Relaxed point defects in BiNbO4 (P2/c)

Each is one defect in a periodic cell, named by the atoms that it adds and removes. Nearby atoms may have rearranged, and its site needn't be the most stable one. Unless it was free, the lattice is the bulk crystal's, which may come from another functional.

Zr in place of one Nb atom (Bi12Nb11O48Zr, charge +1), loosely relaxed in HSE06:
72
Lattice="5.835 -5.638 -5.3402 5.835 5.638 -5.3402 4.1043 0 10.7015" pbc="T T T"
O 9.998 0.509 -8.536
Nb 8.663 -1.743 -6.714
Bi 11.166 1.231 -6.67
O 9.899 -0.456 -5.928
O 7.454 -2.45 -5.436
O 9.596 2.441 -5.405
O 7.308 3.265 -5.266
O 7.099 0.541 -4.727
O 12.315 0.521 -4.714
O 6.747 -4.894 -4.492
Bi 5.697 -1.307 -4.061
Bi 11.032 -1.223 -4.072
Nb 8.332 1.768 -4.004
Bi 5.609 4.336 -3.998
O 6.672 -3.886 -3.446
O 4.333 0.488 -3.273
O 9.533 0.554 -3.232
O 8.974 -2.615 -2.662
O 4.14 3.142 -2.696
O 9.345 3.253 -2.71
O 4.066 -2.348 -2.639
O 7.074 2.372 -2.571
O 6.784 -0.733 -2.097
O 12.085 -0.523 -2.065
O 6.765 5.031 -2.043
Bi 5.48 1.257 -1.413
Nb 2.748 -1.705 -1.286
Bi 10.668 1.303 -1.307
Nb 8.063 3.897 -1.304
Nb 8.142 -1.714 -1.225
O 9.333 -0.458 -0.555
O 14.506 -0.511 -0.572
O 3.637 -0.297 -0.349
O 6.776 -2.559 -0.086
O 4.058 2.569 -0.108
O 9.049 2.419 -0.033
O 9.136 -3.096 0.11
O 12.053 -2.392 0.089
O 6.804 3.296 0.126
O 6.6 0.523 0.552
O 11.765 0.57 0.61
Zr 2.787 1.633 1.119
Nb 7.726 -3.83 1.321
Bi 10.449 -1.28 1.384
Bi 5.092 -1.245 1.427
Nb 7.754 1.766 1.358
Nb 12.964 1.801 1.387
O 8.95 -5.101 2.071
O 8.983 0.541 2.122
O 3.92 0.43 2.208
O 11.727 -3.163 2.667
O 6.455 -3.131 2.651
O 8.803 -2.506 2.741
O 6.458 2.405 2.728
O 11.672 2.501 2.703
O 8.771 3.217 2.676
O 6.226 -0.531 3.295
O 11.544 -0.491 3.27
Bi 9.991 -4.294 3.91
Nb 7.458 -1.782 4.044
Bi 10.081 1.275 4.009
Nb 7.457 3.887 4.017
Bi 4.885 1.221 4.058
O 3.414 -0.496 4.794
O 8.687 -0.529 4.751
O 8.492 2.417 5.333
O 8.454 -3.183 5.369
O 6.138 -2.431 5.356
O 6.001 0.503 5.975
Bi 4.52 -1.278 6.744
Nb 7.207 1.754 6.686
O 5.576 -0.508 8.664

Zr in place of one Nb atom (Bi12Nb11O48Zr, charge -1), loosely relaxed in HSE06:
72
Lattice="5.835 -5.638 -5.3402 5.835 5.638 -5.3402 4.1043 0 10.7015" pbc="T T T"
O 10.124 0.554 -8.601
Nb 8.625 -1.79 -6.683
Bi 11.242 1.295 -6.669
O 9.817 -0.512 -5.939
O 7.294 -2.442 -5.355
O 9.599 2.431 -5.373
O 7.304 3.21 -5.307
O 7.099 0.53 -4.733
O 12.337 0.531 -4.739
Zr 8.318 -3.865 -4.002
Bi 5.718 -1.276 -3.966
Bi 10.925 -1.274 -4.028
Nb 8.318 1.778 -4.002
Bi 5.721 4.433 -4.037
O 4.308 0.536 -3.26
O 9.545 0.534 -3.264
O 4.064 -2.41 -2.683
O 4.07 3.188 -2.697
O 9.341 3.201 -2.684
O 6.963 -3.145 -2.606
O 9.351 -2.454 -2.636
O 7.034 2.441 -2.636
O 12.038 -0.562 -2.068
O 6.817 -0.515 -2.064
O 6.837 5.131 -2.092
Nb 2.77 -1.763 -1.325
Nb 8.017 -1.789 -1.316
Bi 10.654 1.228 -1.33
Bi 5.389 1.297 -1.34
Nb 8.038 3.875 -1.333
O 3.962 -0.503 -0.57
O 9.255 -0.538 -0.574
O 14.496 -0.548 -0.593
O 3.837 2.486 -0.061
O 9.045 -3.216 0.001
O 6.738 -2.443 0.043
O 9.038 2.419 -0.031
O 6.746 3.236 0.032
O 12.009 -2.409 0.067
O 1.153 0.476 0.556
O 6.521 0.549 0.603
O 11.778 0.535 0.609
Nb 7.754 1.774 1.34
Nb 7.736 -3.875 1.353
Bi 10.375 -1.29 1.355
Bi 5.088 -1.208 1.384
Nb 12.985 1.774 1.359
O 8.954 -5.119 2.075
O 3.817 0.477 2.128
O 8.971 0.538 2.095
O 8.742 -2.419 2.643
O 8.75 3.206 2.645
O 6.466 -3.248 2.749
O 11.692 -3.208 2.693
O 6.444 2.421 2.697
O 11.699 2.428 2.722
O 6.242 -0.552 3.291
O 11.484 -0.541 3.272
Nb 7.468 -1.79 4.033
Bi 10.087 1.229 4.023
Bi 4.813 1.262 3.979
Nb 7.444 3.849 4.011
Bi 10.095 -4.377 4.056
O 8.7 -0.558 4.764
O 3.426 -0.539 4.765
O 8.458 -3.227 5.333
O 8.435 2.378 5.28
O 6.165 -2.422 5.406
O 5.96 0.516 5.972
Bi 4.54 -1.248 6.694
Nb 7.17 1.766 6.687
O 5.641 -0.543 8.616

Zr in place of one Nb atom (Bi12Nb11O48Zr, atomic moments summing to 0.9 μB), loosely relaxed in HSE06:
72
Lattice="5.835 -5.638 -5.3402 5.835 5.638 -5.3402 4.1043 0 10.7015" pbc="T T T"
O 10.134 0.561 -8.595
Nb 8.632 -1.788 -6.688
Bi 11.235 1.308 -6.672
O 9.827 -0.514 -5.936
O 7.301 -2.436 -5.354
O 9.592 2.413 -5.393
O 7.321 3.232 -5.279
O 7.097 0.535 -4.742
O 12.333 0.537 -4.747
Zr 8.323 -3.865 -4.005
Bi 5.721 -1.287 -3.96
Bi 10.933 -1.266 -4.037
Nb 8.318 1.775 -4
Bi 5.726 4.447 -4.039
O 4.317 0.54 -3.252
O 9.554 0.54 -3.254
O 4.065 -2.405 -2.69
O 4.067 3.203 -2.719
O 9.338 3.218 -2.703
O 6.964 -3.144 -2.607
O 9.348 -2.449 -2.641
O 7.046 2.422 -2.613
O 12.038 -0.567 -2.08
O 6.815 -0.518 -2.071
O 6.839 5.125 -2.105
Nb 2.768 -1.76 -1.324
Nb 8.024 -1.787 -1.317
Bi 10.653 1.225 -1.326
Bi 5.399 1.283 -1.343
Nb 8.042 3.879 -1.334
O 14.509 -0.554 -0.586
O 3.971 -0.512 -0.563
O 9.267 -0.541 -0.564
O 9.036 2.401 -0.05
O 3.835 2.48 -0.079
O 9.044 -3.217 -0.007
O 6.744 -2.437 0.049
O 12.02 -2.395 0.08
O 6.762 3.254 0.053
O 1.153 0.481 0.544
O 11.774 0.539 0.603
O 6.523 0.553 0.591
Bi 10.382 -1.294 1.349
Nb 7.76 1.772 1.338
Nb 7.737 -3.874 1.352
Bi 5.09 -1.204 1.387
Nb 12.985 1.775 1.36
O 8.968 -5.107 2.084
O 3.833 0.485 2.132
O 8.983 0.543 2.104
O 8.742 -2.41 2.633
O 8.742 3.229 2.618
O 11.701 -3.216 2.7
O 6.459 2.401 2.717
O 11.709 2.417 2.738
O 6.476 -3.253 2.758
O 6.238 -0.557 3.285
O 11.476 -0.548 3.261
Nb 7.472 -1.788 4.033
Bi 10.088 1.213 4.02
Bi 4.825 1.264 3.976
Nb 7.45 3.853 4.006
Bi 10.101 -4.373 4.051
O 8.712 -0.563 4.769
O 3.435 -0.542 4.773
O 8.456 -3.235 5.322
O 8.428 2.363 5.258
O 6.177 -2.412 5.42
O 5.958 0.524 5.956
Bi 4.541 -1.243 6.694
Nb 7.178 1.763 6.682
O 5.638 -0.545 8.606
